Relaxed structures: Ni3Ga7 with Sn on 6 of 14 Ga sites

The cell and atoms relaxed within their starting symmetry. The learned potential PET-MAD chose the sites of any additives.

The crystal (Ga8Ni6Sn6), relaxed in r2SCAN:
{"group": "R3", "cell": {"a": 12.318, "c": 7.71}, "sites": [["Ga", "3a", 0, 0, 0.3407], ["Ga", "3a", 0, 0, 0.675], ["Ga", "9b", 0.0003, 0.7368, 0.4988], ["Ga", "9b", 0.1029, 0.2074, 0.8847], ["Ni", "9b", 0.0987, 0.5542, 0.8965], ["Ni", "9b", 0.2121, 0.7762, 0.4351], ["Sn", "9b", 0.0016, 0.235, 0.5024], ["Sn", "9b", 0.2207, 0.4452, 0.7774]]}
